Relaxed crystal structures

PrZnSbO (P4/nmm), relaxed in r2SCAN:
{"group": "P4/nmm", "origin": 2, "cell": {"a": 4.198, "c": 9.61}, "sites": [["Pr", "2c", 0.25, 0.25, 0.3811], ["Zn", "2a", 0.75, 0.25, 0], ["Sb", "2c", 0.25, 0.25, 0.821], ["O", "2b", 0.75, 0.25, 0.5]]}

Cu2ZnO4 (I41/amd), relaxed in r2SCAN:
{"group": "I4_1/amd", "origin": 2, "cell": {"a": 5.405, "c": 10.469}, "sites": [["Cu", "8c", 0, 0, 0], ["Zn", "4b", 0, 0.25, 0.375], ["O", "16h", 0, 0.0223, 0.7486]]}
